Relaxed crystal structures

Sb4O4(SO4)(OH)2 (Pca21), relaxed in r2SCAN+rVV10:
{"group": "Pca2_1", "cell": {"a": 5.746, "b": 11.246, "c": 14.792}, "sites": [["Sb", "4a", 0.0212, 0.1392, 0], ["Sb", "4a", 0.0458, 0.359, 0.4832], ["Sb", "4a", 0.1075, 0.4121, 0.1609], ["Sb", "4a", 0.1503, 0.0932, 0.3161], ["O", "4a", 0.0466, 0.2957, 0.7677], ["O", "4a", 0.0777, 0.0094, 0.8833], ["O", "4a", 0.1142, 0.4904, 0.5866], ["O", "4a", 0.1417, 0.8878, 0.2198], ["O", "4a", 0.1564, 0.7508, 0.8183], ["O", "4a", 0.19, 0.2927, 0.0682], ["O", "4a", 0.2017, 0.1933, 0.4265], ["O", "4a", 0.2249, 0.0366, 0.0723], ["O", "4a", 0.2278, 0.6998, 0.6608], ["O", "4a", 0.2209, 0.4486, 0.9128], ["H", "4a", 0.1409, 0.3984, 0.869], ["H", "4a", 0.1368, 0.9826, 0.1109], ["S", "4a", 0.1746, 0.7613, 0.2427]]}

SbO2 (Pna21), relaxed in r2SCAN+rVV10:
{"group": "Pna2_1", "cell": {"a": 5.431, "b": 4.813, "c": 11.802}, "sites": [["Sb", "4a", 0.9747, 0.0342, 0.002], ["Sb", "4a", 0.3718, -0.0013, 0.2502], ["O", "4a", 0.3178, 0.1593, 0.0958], ["O", "4a", 0.1604, 0.6966, 0.1938], ["O", "4a", 0.0753, 0.1939, 0.3071], ["O", "4a", 0.3529, 0.8342, 0.4084]]}

As2O3 (Cc), no spin, relaxed in r2SCAN+rVV10:
{"group": "Cc", "cell": {"a": 5.12, "b": 13.905, "c": 4.534, "beta": 92.2}, "sites": [["As", "4a", 0.259, 0.1096, 0.042], ["As", "4a", 0.3346, 0.3477, 0.0235], ["O", "4a", 0.4164, 0.2237, 0.0731], ["O", "4a", 0.1502, 0.1101, 0.6618], ["O", "4a", 0.9331, 0.1376, 0.1515]]}

Sb2O3 (I41cd), relaxed in r2SCAN+rVV10:
{"group": "I4_1cd", "cell": {"a": 12.616, "c": 5.368}, "sites": [["Sb", "16b", 0.9225, 0.1243, 0], ["O", "8a", 0, 0, 0.1454], ["O", "16b", 0.9543, 0.1887, 0.33]]}

Sb2O3 (Cmc21), no spin, relaxed in r2SCAN+rVV10:
{"group": "Cmc2_1", "cell": {"a": 4.157, "b": 14.629, "c": 5.661}, "sites": [["Sb", "4a", 0, 0.0976, 0], ["Sb", "4a", 0, 0.3415, 0.0612], ["O", "4a", 0, 0.1493, 0.675], ["O", "4a", 0, 0.2143, 0.1686], ["O", "4a", 0, 0.391, 0.3949]]}

Sb2O3 (P21), no spin, relaxed in r2SCAN+rVV10:
{"group": "P2_1", "cell": {"a": 5.092, "b": 5.369, "c": 12.361, "beta": 88.44}, "sites": [["Sb", "2a", 0.9666, 0.156, 0.8806], ["Sb", "2a", 0.5542, 0.651, 0.8941], ["Sb", "2a", 0.5766, 0.1342, 0.6225], ["Sb", "2a", 1.0524, 0.5937, 0.6606], ["O", "2a", 0.6743, 0.0622, 0.771], ["O", "2a", 0.9202, 0.5395, 0.808], ["O", "2a", 0.8036, 0.8622, 0.9717], ["O", "2a", 0.6819, 0.337, 0.9684], ["O", "2a", 0.7237, 0.473, 0.6001], ["O", "2a", 0.2201, 0.2629, 0.6528]]}

Sb2O3 (C2), no spin, relaxed in r2SCAN+rVV10:
{"group": "C2", "cell": {"a": 9.469, "b": 4.559, "c": 4.979, "beta": 95.4}, "sites": [["Sb", "4c", 0.1449, 0.8375, 0.8141], ["O", "2a", 0, 0.0462, 0], ["O", "4c", 0.2733, 0.1744, 0.8376]]}

Sb2O2S (Cc), relaxed in r2SCAN+rVV10:
{"group": "Cc", "cell": {"a": 5.482, "b": 13.688, "c": 6.464, "beta": 109.12}, "sites": [["Sb", "4a", 0.038, 0.0992, 0.246], ["Sb", "4a", -0.0373, 0.3531, 0.3378], ["O", "4a", 0.062, 0.2167, 0.4246], ["O", "4a", 0.6571, 0.0952, 0.1323], ["S", "4a", 0.0494, 0.176, 0.9106]]}
